Relaxed structures: P63/mmc LiO(11-20) on R3m RbIO3(11-20)

2 cells of LiO(11-20) on 3 of RbIO3(11-20), with [0001] along [2-201]; the film is strained by +2.3% and +2.0% in the plane and −0.6% along its normal. The learned potential PET-MAD placed the film on the substrate, for up to three pairs of terminations. DFT then relaxed up to 6 Å on each side of the interface, with the rest of the substrate held and the rest of the film rigid, and the same atoms of each slab alone.

The interface (18 I, 88 Li, 142 O and 18 Rb atoms), relaxed in r2SCAN+rVV10:
266
Lattice="-4.4551 6.3239 0 -8.9499 -6.3239 0 0 0 50.4" pbc="T T F"
O -6.674 -4.583 7.654
O -6.661 1.741 7.654
O -2.193 1.741 7.654
I -11.078 0.272 8.713
I -6.609 0.272 8.713
I -2.141 0.272 8.713
O -9.28 -0.086 8.778
O -4.811 -0.086 8.778
O -0.343 -0.086 8.778
Rb -8.915 -3.1 8.862
Rb -4.446 -3.1 8.862
Rb -4.433 3.224 8.862
O -11.31 1.084 10.333
O -6.841 1.084 10.333
O -2.373 1.084 10.333
O -11.255 -1.973 10.503
O -6.786 -1.973 10.503
O -6.773 4.351 10.503
O -9.299 -3.334 11.935
O -4.83 -3.334 11.935
I -11.121 -3.108 11.936
I -6.653 -3.108 11.936
Rb -8.967 -0.062 11.947
Rb -4.499 -0.062 11.947
O -4.817 2.99 11.935
I -6.64 3.216 11.936
Rb -4.486 6.262 11.947
O -11.269 -1.913 13.32
O -6.8 -1.913 13.32
O -6.787 4.411 13.32
O -11.262 1.249 13.719
O -6.794 1.249 13.719
O -2.325 1.249 13.719
Rb -8.943 -3.161 15.098
Rb -4.474 -3.161 15.098
O -9.313 -0.133 15.098
O -4.844 -0.133 15.098
O -0.376 -0.133 15.098
I -11.115 0.079 15.098
I -6.647 0.079 15.098
I -2.178 0.079 15.098
Rb -4.461 3.163 15.098
O -11.262 1.249 16.478
O -6.794 1.249 16.478
O -2.325 1.249 16.478
O -11.269 -1.913 16.876
O -6.8 -1.913 16.876
O -6.787 4.411 16.876
Rb -8.949 -6.323 18.256
O -9.319 -3.295 18.256
O -4.851 -3.295 18.256
I -11.122 -3.083 18.256
I -6.653 -3.083 18.256
Rb -8.936 0.001 18.256
Rb -4.468 0.001 18.256
O -4.838 3.029 18.256
I -6.64 3.241 18.256
O -11.269 -1.913 19.635
O -6.8 -1.913 19.635
O -6.787 4.411 19.635
O -11.262 1.249 20.034
O -6.794 1.249 20.034
O -2.325 1.249 20.034
Rb -4.447 3.134 21.328
O -4.781 6.082 21.284
Rb -4.587 -3.164 21.422
O -9.284 -0.095 21.406
I -11.095 0.091 21.431
I -2.114 0.054 21.381
Rb -8.848 -3.151 21.53
O -4.864 -0.078 21.495
I -6.674 0.113 21.454
O -11.259 1.245 22.82
O -2.093 1.237 22.769
O -6.868 1.302 22.814
O -6.943 4.303 22.945
O -10.866 -1.963 23.4
O -7.22 -1.779 23.567
O -4.838 3.236 24.248
O -4.85 -2.81 24.389
Rb -4.269 0.303 24.387
I -6.635 3.373 24.463
Rb -9.046 0.232 24.606
I -11.065 -3.241 24.662
Rb -4.374 6.185 24.693
O -9.357 -3.651 25.095
I -6.479 -2.441 25.094
O -2.353 -1.56 25.603
O -6.262 -0.791 25.885
O -11.484 -2.205 26.08
Li -9.315 -3.843 27.301
O -5.356 -2.853 27.26
Li -1.876 -1.148 27.337
O -4.076 1.196 27.3
O -8.956 2.227 27.325
Li -4.795 -0.745 27.406
Li -7.405 -0.477 27.405
O -0.974 0.522 27.411
O -5.045 2.371 27.377
Li -3.259 2.915 27.417
O -4.517 5.625 27.445
O -8.431 -2.039 27.494
Li -11.407 -0.925 27.533
O -9.268 -0.767 27.45
Li -6.311 -4.409 27.593
Li -6.96 2.359 27.627
O -10.724 -3.531 28.834
O -3.292 -1.168 28.817
Li -2.493 0.835 28.752
Li -8.803 -5.957 28.936
O -7.697 -4.36 28.861
Li -4.318 -2.863 28.889
O -11.601 -2.286 28.942
Li -9.628 -1.906 28.949
O -6.162 -0.419 28.925
O -11.274 0.699 28.905
Li -9.117 0.667 28.893
O -7.064 0.813 28.895
Li -5.122 1.286 28.917
O -6.848 3.919 28.851
Li -4.773 4.055 28.918
Li -7.057 -2.361 28.969
O -5.53 -2.793 30.423
Li -2.139 -1.268 30.429
O -9.103 2.276 30.441
Li -6.561 -4.482 30.459
Li -9.233 -3.965 30.48
O -8.396 -1.968 30.485
Li -11.46 -0.805 30.465
Li -4.736 -0.773 30.45
O -9.261 -0.704 30.471
Li -7.348 -0.28 30.475
O -1.077 0.386 30.464
O -3.937 1.219 30.45
Li -6.948 2.377 30.485
O -4.825 2.472 30.467
Li -2.903 2.873 30.451
O -4.66 5.45 30.472
Li -8.847 -6.062 31.992
O -7.791 -4.368 31.99
O -10.636 -3.535 31.991
Li -4.372 -2.901 31.992
Li -6.978 -2.371 31.992
O -11.484 -2.244 31.992
Li -9.578 -1.841 31.992
O -3.316 -1.207 31.99
O -6.161 -0.373 31.991
O -11.394 0.667 31.995
Li -9.202 0.791 31.991
Li -2.502 0.79 31.992
O -7.009 0.918 31.992
Li -5.103 1.321 31.992
O -6.919 3.829 31.995
Li -4.727 3.953 31.991
Li -6.609 -4.481 33.534
Li -9.215 -3.952 33.534
O -5.553 -2.788 33.532
O -8.399 -1.954 33.533
Li -2.134 -1.319 33.534
Li -11.44 -0.79 33.533
Li -4.74 -0.791 33.534
O -9.247 -0.663 33.534
Li -7.34 -0.26 33.533
O -1.078 0.374 33.532
O -3.924 1.208 33.533
O -9.157 2.248 33.536
Li -6.965 2.372 33.533
O -4.772 2.499 33.534
Li -2.865 2.902 33.533
O -4.682 5.41 33.536
Li -8.847 -6.062 35.076
O -7.791 -4.368 35.073
O -10.636 -3.535 35.075
Li -4.372 -2.901 35.076
Li -6.978 -2.371 35.075
O -11.484 -2.244 35.075
Li -9.578 -1.841 35.075
O -3.316 -1.207 35.073
O -6.161 -0.373 35.075
O -11.394 0.667 35.078
Li -9.202 0.791 35.074
Li -2.502 0.79 35.075
O -7.009 0.918 35.075
Li -5.103 1.321 35.075
O -6.919 3.829 35.078
Li -4.727 3.953 35.074
Li -6.609 -4.481 36.617
Li -9.215 -3.952 36.617
O -5.553 -2.788 36.615
O -8.399 -1.954 36.616
Li -2.134 -1.319 36.617
Li -11.44 -0.79 36.616
Li -4.74 -0.791 36.617
O -9.247 -0.663 36.617
Li -7.34 -0.26 36.616
O -1.078 0.374 36.615
O -3.924 1.208 36.616
O -9.157 2.248 36.619
Li -6.965 2.372 36.616
O -4.772 2.499 36.617
Li -2.865 2.902 36.616
O -4.682 5.41 36.619
Li -8.847 -6.062 38.159
O -7.791 -4.368 38.156
O -10.636 -3.535 38.158
Li -4.372 -2.901 38.159
Li -6.978 -2.371 38.158
O -11.484 -2.244 38.158
Li -9.578 -1.841 38.158
O -3.316 -1.207 38.156
O -6.161 -0.373 38.158
O -11.394 0.667 38.161
Li -9.202 0.791 38.157
Li -2.502 0.79 38.158
O -7.009 0.918 38.158
Li -5.103 1.321 38.158
O -6.919 3.829 38.161
Li -4.727 3.953 38.157
Li -9.219 -3.953 39.612
Li -11.441 -0.788 39.624
Li -4.744 -0.791 39.612
Li -6.966 2.374 39.624
Li -6.571 -4.455 39.698
O -5.531 -2.78 39.674
O -8.416 -1.966 39.674
Li -2.096 -1.293 39.698
O -9.291 -0.702 39.675
Li -7.38 -0.288 39.697
O -1.056 0.382 39.674
O -3.941 1.196 39.674
O -9.107 2.283 39.677
O -4.816 2.46 39.675
Li -2.905 2.874 39.697
O -4.632 5.445 39.677
Li -8.76 -6.003 41.177
Li -4.285 -2.841 41.177
Li -9.662 -1.903 41.176
Li -5.187 1.259 41.176
O -7.688 -4.315 41.299
O -10.732 -3.594 41.299
Li -6.98 -2.372 41.256
O -11.606 -2.346 41.303
O -3.213 -1.153 41.299
O -6.257 -0.432 41.299
O -11.264 0.763 41.306
Li -9.199 0.795 41.259
O -7.131 0.816 41.303
Li -2.505 0.79 41.256
O -6.79 3.925 41.306
Li -4.724 3.957 41.259
Li -9.209 -3.954 42.551
Li -11.437 -0.791 42.558
Li -4.734 -0.793 42.551
Li -6.962 2.371 42.558
Li -6.286 -4.259 42.748
O -5.36 -2.669 42.704
O -8.582 -2.079 42.701
Li -1.811 -1.097 42.748
O -9.46 -0.829 42.705
Li -7.655 -0.491 42.749
O -0.885 0.492 42.704
O -4.107 1.083 42.701
O -4.985 2.333 42.705
O -8.937 2.405 42.703
Li -3.18 2.671 42.749
O -4.462 5.567 42.703

The strained slab of P63/mmc LiO(11-20) alone (88 Li and 88 O atoms), relaxed in r2SCAN+rVV10:
176
Lattice="-4.4551 6.3239 0 -8.9499 -6.3239 0 0 0 28.8" pbc="T T F"
Li -6.304 -4.274 6.698
Li -1.829 -1.112 6.698
Li -7.645 -0.49 6.697
Li -3.17 2.672 6.697
O -5.381 -2.684 6.772
O -8.568 -2.081 6.772
O -9.452 -0.826 6.772
O -0.906 0.478 6.772
O -4.093 1.081 6.772
O -4.977 2.336 6.772
O -8.952 2.385 6.773
O -4.477 5.547 6.773
Li -9.213 -3.963 6.908
Li -11.44 -0.801 6.904
Li -4.738 -0.801 6.908
Li -6.965 2.361 6.904
O -7.694 -4.323 8.166
O -10.731 -3.603 8.166
O -11.61 -2.352 8.164
Li -6.976 -2.382 8.173
O -3.219 -1.161 8.166
O -6.256 -0.441 8.166
O -11.27 0.751 8.165
Li -9.202 0.781 8.169
O -7.135 0.81 8.164
Li -2.501 0.78 8.173
O -6.795 3.913 8.165
Li -4.727 3.943 8.169
Li -8.77 -6.017 8.287
Li -4.295 -2.855 8.287
Li -9.656 -1.908 8.287
Li -5.181 1.254 8.287
Li -6.568 -4.46 9.762
Li -9.215 -3.963 9.827
O -5.532 -2.787 9.806
O -8.421 -1.974 9.807
Li -2.093 -1.298 9.762
Li -11.44 -0.798 9.815
Li -4.74 -0.801 9.827
O -9.297 -0.713 9.807
Li -7.384 -0.3 9.762
O -1.057 0.375 9.806
O -3.946 1.188 9.807
O -9.109 2.277 9.808
Li -6.965 2.364 9.815
O -4.822 2.449 9.807
Li -2.909 2.862 9.762
O -4.635 5.439 9.808
Li -8.848 -6.072 11.318
O -7.792 -4.377 11.316
O -10.638 -3.544 11.317
Li -4.373 -2.909 11.318
Li -6.979 -2.38 11.318
O -11.486 -2.253 11.318
Li -9.58 -1.85 11.317
O -3.317 -1.216 11.316
O -6.163 -0.382 11.317
O -11.396 0.658 11.32
Li -9.204 0.782 11.317
Li -2.504 0.781 11.318
O -7.011 0.909 11.318
Li -5.105 1.312 11.317
O -6.921 3.82 11.32
Li -4.729 3.944 11.317
Li -6.611 -4.49 12.86
Li -9.217 -3.961 12.86
O -5.555 -2.796 12.857
O -8.4 -1.963 12.859
Li -2.136 -1.329 12.86
Li -11.441 -0.799 12.858
Li -4.742 -0.8 12.86
O -9.249 -0.672 12.86
Li -7.342 -0.269 12.859
O -1.08 0.365 12.857
O -3.925 1.199 12.859
O -9.159 2.239 12.862
Li -6.966 2.363 12.858
O -4.774 2.49 12.86
Li -2.867 2.893 12.859
O -4.683 5.401 12.862
Li -8.848 -6.072 14.401
O -7.792 -4.377 14.399
O -10.638 -3.544 14.4
Li -4.373 -2.909 14.401
Li -6.979 -2.38 14.401
O -11.486 -2.253 14.401
Li -9.58 -1.85 14.4
O -3.317 -1.216 14.399
O -6.163 -0.382 14.4
O -11.396 0.658 14.403
Li -9.204 0.782 14.4
Li -2.504 0.781 14.401
O -7.011 0.909 14.401
Li -5.105 1.312 14.4
O -6.921 3.82 14.403
Li -4.729 3.944 14.4
Li -6.611 -4.49 15.943
Li -9.217 -3.961 15.943
O -5.555 -2.796 15.941
O -8.4 -1.963 15.942
Li -2.136 -1.329 15.943
Li -11.441 -0.799 15.941
Li -4.742 -0.8 15.943
O -9.249 -0.672 15.943
Li -7.342 -0.269 15.942
O -1.08 0.365 15.941
O -3.925 1.199 15.942
O -9.158 2.239 15.945
Li -6.966 2.363 15.941
O -4.774 2.49 15.943
Li -2.867 2.893 15.942
O -4.683 5.401 15.945
Li -8.848 -6.072 17.484
O -7.792 -4.377 17.482
O -10.638 -3.544 17.483
Li -4.373 -2.909 17.484
Li -6.979 -2.38 17.484
O -11.486 -2.253 17.484
Li -9.58 -1.85 17.483
O -3.317 -1.216 17.482
O -6.163 -0.382 17.483
O -11.396 0.658 17.486
Li -9.204 0.782 17.483
Li -2.504 0.781 17.484
O -7.011 0.909 17.484
Li -5.105 1.312 17.483
O -6.921 3.82 17.486
Li -4.729 3.944 17.483
Li -9.221 -3.962 18.937
Li -11.442 -0.797 18.95
Li -4.746 -0.8 18.937
Li -6.967 2.365 18.95
Li -6.572 -4.464 19.024
O -5.532 -2.789 19
O -8.418 -1.975 19
Li -2.098 -1.302 19.024
O -9.293 -0.711 19
Li -7.382 -0.297 19.023
O -1.057 0.373 19
O -3.943 1.187 19
O -9.109 2.274 19.003
O -4.818 2.451 19
Li -2.907 2.865 19.023
O -4.634 5.436 19.003
Li -8.762 -6.012 20.503
Li -4.287 -2.85 20.503
Li -9.663 -1.912 20.501
Li -5.188 1.25 20.501
O -7.69 -4.324 20.625
O -10.734 -3.603 20.624
O -11.608 -2.355 20.628
Li -6.981 -2.381 20.582
O -3.215 -1.162 20.625
O -6.259 -0.441 20.624
O -11.266 0.754 20.631
Li -9.201 0.786 20.584
O -7.133 0.807 20.628
Li -2.506 0.781 20.582
O -6.791 3.916 20.631
Li -4.726 3.948 20.584
Li -9.211 -3.963 21.877
Li -11.439 -0.8 21.884
Li -4.736 -0.801 21.877
Li -6.964 2.362 21.884
O -5.362 -2.678 22.03
O -8.583 -2.088 22.027
O -9.461 -0.838 22.031
O -0.887 0.483 22.03
O -4.108 1.073 22.027
O -4.986 2.324 22.031
O -8.938 2.396 22.029
O -4.463 5.558 22.029
Li -6.288 -4.268 22.073
Li -1.813 -1.106 22.073
Li -7.657 -0.5 22.075
Li -3.182 2.662 22.075
